Relaxed surfaces of HfSF (P213)

Miller indices refer to the conventional cell with roughly a = 5.7 Å. A slab's termination, or an adsorbate's site, needn't be the most stable one. Unless it was free, the lattice is the bulk crystal's, which may come from another functional.

A (211) slab (20 F, 20 Hf and 20 S atoms, net moment 7.7 μB), relaxed in r2SCAN with the first 23 atoms held:
60
Lattice="8.239 0 0 0 10.0907 0 0 0 26.4944" pbc="T T F"
Hf 2.393 3.227 11.141
S 1.599 5.698 11.068
F 6.179 0.137 11.333
Hf 6.179 3.772 11.333
S 6.179 6.45 11.333
F 2.634 1.075 11.665
F 4.119 4.439 11.859
Hf 3.786 6.591 12.33
S 0.46 9.062 12.257
F 7.665 4.439 12.854
Hf 0 6.591 12.907
S 4.119 9.062 13.054
S 5.719 2.335 13.446
Hf 6.513 9.955 13.519
Hf 2.06 0.408 13.712
S 2.06 3.086 13.712
F 2.06 6.864 13.712
F 6.754 7.802 14.043
F 0 1.075 14.238
S 4.58 5.698 14.635
Hf 7.906 3.227 14.708
F 3.545 1.075 15.233
Hf 4.119 3.227 15.286
F 2.256 3.063 7.255
S 0.168 5.745 7.507
S 4.074 6.329 7.579
F 8.182 1.403 8.234
Hf 3.676 4.021 8.482
Hf 0.769 3.431 8.697
Hf 6.21 6.198 8.839
S 5.978 8.933 8.799
S 2.272 9.608 8.794
Hf 1.989 6.79 8.879
F 0.222 7.864 9.604
F 7.356 4.434 9.689
Hf 8.18 9.979 9.69
S 4.681 2.226 9.935
Hf 4.246 9.815 10.413
F 3.486 7.754 10.517
S 0.022 2.16 10.971
S 8.176 5.669 15.287
S 1.522 8.898 15.664
S 6.002 9.73 15.977
F 6.106 2.763 16.086
F 2.687 4.671 16.294
Hf 6.3 7.124 16.26
Hf 3.186 6.96 16.512
S 0.89 2.185 16.627
Hf 2.706 0.526 17.203
Hf 8.058 10.068 17.414
F 3.6 8.787 17.629
Hf 7.29 3.523 17.711
F 7.574 8.096 17.748
S 4.016 2.502 17.994
S 5.897 5.52 18.036
Hf 1.977 3.989 18.155
F 7.065 1.441 18.484
S 2.294 6.302 18.696
F 1.457 0.01 18.809
F 0.46 3.519 19.423

A (210) slab (32 F, 32 Hf and 32 S atoms, net moment 9.1 μB), relaxed in r2SCAN with the first 44 atoms held:
96
Lattice="11.6517 0 0 0 13.027 0 0 0 25.4216" pbc="T T F"
S 4.044 3.693 11.008
S 9.87 3.693 11.008
F 4.776 10.315 11.044
F 10.601 10.315 11.044
Hf 3.149 11.83 11.197
Hf 8.974 11.83 11.197
S 1.782 9.625 11.299
S 7.608 9.625 11.299
F 1.05 3.075 11.407
F 6.876 3.075 11.407
F 3.963 0.833 11.62
F 9.789 0.833 11.62
S 4.695 7.31 11.728
S 10.521 7.31 11.728
Hf 0.236 5.105 11.83
Hf 6.062 5.105 11.83
S 1.131 0.215 12.019
S 6.957 0.215 12.019
F 1.863 6.62 11.983
F 7.688 6.62 11.983
Hf 2.677 2.289 12.711
Hf 8.503 2.289 12.711
Hf 5.59 9.435 12.922
Hf 11.416 9.435 12.922
F 4.776 5.104 13.649
F 10.601 5.104 13.649
S 4.044 11.51 13.613
S 9.87 11.51 13.613
Hf 3.149 6.619 13.803
Hf 8.974 6.619 13.803
S 1.782 4.414 13.904
S 7.608 4.414 13.904
F 1.05 10.891 14.013
F 6.876 10.891 14.013
F 3.963 8.649 14.225
F 9.789 8.649 14.225
S 4.695 2.1 14.334
S 10.521 2.1 14.334
Hf 0.236 12.922 14.435
Hf 6.062 12.922 14.435
F 1.863 1.409 14.589
F 7.688 1.409 14.589
S 1.131 8.031 14.625
S 6.957 8.031 14.625
F 6.684 10.252 7.393
S 1.749 2.077 7.528
F 1.612 11.147 7.573
F 10.365 5.188 7.693
F 4.319 5.232 7.916
F 5.055 2.731 8.178
S 9.38 8.421 8.188
Hf 2.555 12.897 8.336
S 3.989 8.849 8.514
F 10.789 2.571 8.575
Hf 3.247 3.584 8.687
S 7.742 1.838 8.799
Hf 9.125 3.872 8.801
Hf 10.885 6.675 9.041
F 0.779 8.232 8.97
Hf 5.148 6.747 9.224
Hf 6.158 10.008 9.174
S 4.839 12.454 9.196
S 10.521 12.51 9.239
S 7.09 5.176 9.374
Hf 0.737 10.931 9.422
S 1.438 5.299 9.45
F 7.723 11.627 9.569
Hf 0.468 1.325 9.76
Hf 5.583 1.716 9.976
Hf 8.18 7.384 9.998
Hf 2.529 7.543 10.105
Hf 5.385 4.184 15.654
Hf 11.435 4.268 15.741
Hf 2.921 10.021 15.652
Hf 8.477 10.059 15.695
F 10.646 0.021 16.072
S 4.033 6.218 16.231
S 9.971 6.396 16.19
F 4.785 0.222 16.274
Hf 3.077 1.494 16.266
S 1.93 12.242 16.396
S 7.64 12.267 16.39
Hf 9.119 1.597 16.451
Hf 8.064 4.873 16.492
F 0.91 5.807 16.77
Hf 6.197 7.297 16.813
Hf 0.218 7.872 16.86
S 4.856 9.616 16.882
S 10.509 9.92 16.923
S 1.021 2.681 17.105
S 6.979 2.762 17.116
F 4.098 3.066 17.062
F 7.698 8.848 17.194
F 1.842 9.159 17.229
F 7.462 6.222 18.049
F 9.697 1.422 18.224

A (210) slab (32 F, 32 Hf and 32 S atoms, net moment 9.1 μB), relaxed in r2SCAN with the first 44 atoms held:
96
Lattice="11.6517 0 0 0 13.027 0 0 0 25.4216" pbc="T T F"
S 4.044 3.693 11.008
S 9.87 3.693 11.008
F 4.776 10.315 11.044
F 10.601 10.315 11.044
Hf 3.149 11.83 11.197
Hf 8.974 11.83 11.197
S 1.782 9.625 11.299
S 7.608 9.625 11.299
F 1.05 3.075 11.407
F 6.876 3.075 11.407
F 3.963 0.833 11.62
F 9.789 0.833 11.62
S 4.695 7.31 11.728
S 10.521 7.31 11.728
Hf 0.236 5.105 11.83
Hf 6.062 5.105 11.83
S 1.131 0.215 12.019
S 6.957 0.215 12.019
F 1.863 6.62 11.983
F 7.688 6.62 11.983
Hf 2.677 2.289 12.711
Hf 8.503 2.289 12.711
Hf 5.59 9.435 12.922
Hf 11.416 9.435 12.922
F 4.776 5.104 13.649
F 10.601 5.104 13.649
S 4.044 11.51 13.613
S 9.87 11.51 13.613
Hf 3.149 6.619 13.803
Hf 8.974 6.619 13.803
S 1.782 4.414 13.904
S 7.608 4.414 13.904
F 1.05 10.891 14.013
F 6.876 10.891 14.013
F 3.963 8.649 14.225
F 9.789 8.649 14.225
S 4.695 2.1 14.334
S 10.521 2.1 14.334
Hf 0.236 12.922 14.435
Hf 6.062 12.922 14.435
F 1.863 1.409 14.589
F 7.688 1.409 14.589
S 1.131 8.031 14.625
S 6.957 8.031 14.625
S 2.552 2.224 6.617
F 6.671 10.249 7.404
F 10.312 5.152 7.677
F 1.715 11.503 7.734
F 4.226 5.329 7.937
S 9.386 8.364 8.132
Hf 2.569 0.442 8.266
F 5.249 3.095 8.387
F 10.908 2.645 8.545
Hf 3.213 3.46 8.545
S 3.953 8.852 8.534
S 7.747 1.824 8.77
Hf 9.092 3.83 8.798
F 0.799 8.088 8.936
Hf 10.889 6.622 9.009
Hf 5.113 6.749 9.181
Hf 6.131 10.032 9.18
S 4.703 12.445 9.154
S 10.466 12.594 9.255
S 7.113 5.237 9.415
S 1.425 5.214 9.471
Hf 0.82 11.224 9.508
F 7.67 11.64 9.585
Hf 0.343 1.455 9.885
Hf 5.483 1.716 9.919
Hf 8.225 7.433 10
Hf 2.483 7.519 10.101
Hf 5.371 4.185 15.651
Hf 11.426 4.266 15.739
Hf 2.907 10.032 15.659
Hf 8.475 10.055 15.693
F 10.638 0.027 16.077
F 4.802 0.19 16.205
S 4.023 6.221 16.235
S 9.957 6.389 16.197
Hf 3.075 1.527 16.274
S 1.93 12.25 16.389
S 7.646 12.265 16.386
Hf 9.12 1.593 16.455
Hf 8.048 4.87 16.499
F 0.904 5.816 16.762
Hf 6.185 7.307 16.812
Hf 0.21 7.869 16.851
S 4.852 9.622 16.879
S 10.505 9.919 16.925
S 1.003 2.694 17.11
S 6.971 2.756 17.112
F 4.101 3.09 17.078
F 7.692 8.85 17.196
F 1.837 9.156 17.233
F 7.436 6.218 18.051
F 9.688 1.43 18.231

A (410) slab (32 F, 32 Hf and 32 S atoms, net moment 6.9 μB), relaxed in r2SCAN with the first 36 atoms held:
96
Lattice="5.8258 0 0 0 24.0206 0 0 0 26.2208" pbc="T T F"
Hf 0.236 1.241 11.277
Hf 2.677 22.322 11.526
F 4.776 6.498 11.64
F 3.963 15.485 11.558
S 4.044 18.41 11.581
S 4.695 3.416 11.656
S 1.782 5.768 11.739
F 1.863 2.687 11.755
S 1.131 14.795 11.814
F 1.05 17.72 11.837
Hf 5.59 10.883 11.869
Hf 3.149 7.943 12.118
Hf 0.236 19.61 12.69
Hf 2.677 16.67 12.939
F 3.963 9.833 12.971
S 4.044 12.758 12.994
F 4.776 0.846 13.053
S 4.695 21.785 13.069
S 1.782 0.116 13.152
S 1.131 9.143 13.227
F 1.05 12.068 13.25
F 1.863 21.055 13.168
Hf 5.59 5.231 13.282
Hf 3.149 2.291 13.531
Hf 0.236 13.958 14.103
F 3.963 4.181 14.384
S 4.044 7.106 14.407
Hf 2.677 11.018 14.352
S 4.695 16.133 14.482
F 4.776 19.214 14.466
S 1.131 3.491 14.64
F 1.863 15.403 14.581
S 1.782 18.485 14.565
F 1.05 6.416 14.663
Hf 5.59 23.6 14.695
Hf 3.149 20.66 14.944
F 2.35 19.719 7.497
S 1.033 22.874 7.513
F 4.36 1.697 7.616
S 1.362 7.865 7.815
F 1.303 10.977 7.829
Hf 3.084 -0.001 8.122
F 4.162 11.006 8.288
F 4.794 20.304 8.465
S 4.126 5.461 8.794
F 1.045 4.758 8.91
F 4.644 17.761 8.861
Hf 5.149 3.108 8.974
Hf 2.565 9.766 8.97
S 4.915 14.452 8.969
S 1.528 1.789 9.121
F 1.904 13.449 9.094
S 1.845 16.994 9.079
Hf 0.092 12.116 9.199
Hf 3.113 19.262 9.15
Hf 5.258 22.133 9.262
Hf 0.285 6.746 9.638
Hf 2.583 3.873 10.114
S 4.632 8.856 10.246
Hf 5.668 16.576 10.204
S 4.025 0.068 10.409
F 1.747 8.37 10.533
S 1.269 20.396 10.501
Hf 3.27 13.609 10.618
F 0.815 23.176 10.684
S 2.031 11.296 10.791
S 4.944 10.605 15.43
F 3.728 22.746 15.537
Hf 0.357 8.292 15.603
S 4.182 1.505 15.72
F 4.66 13.531 15.688
S 1.113 21.833 15.812
Hf 2.755 5.325 16.017
S 1.719 13.045 15.975
Hf 5.496 18.028 16.106
Hf 3.197 15.155 16.583
Hf 3.005 9.785 17.022
Hf 2.345 23.789 16.959
Hf 0.2 2.639 17.071
S 4.758 4.907 17.142
F 4.817 8.452 17.126
S 4.441 20.112 17.1
Hf 2.236 18.793 17.247
S 2.002 7.449 17.251
Hf 5.478 12.135 17.251
F 3.957 17.143 17.311
F 1.731 4.14 17.359
S 1.213 16.44 17.427
F 1.881 1.597 17.756
F 1.249 10.895 17.933
Hf 0.171 21.902 18.099
F 4.216 10.924 18.392
S 4.275 14.036 18.406
F 1.447 20.204 18.605
F 5.263 2.182 18.723
S 3.946 23.048 18.708
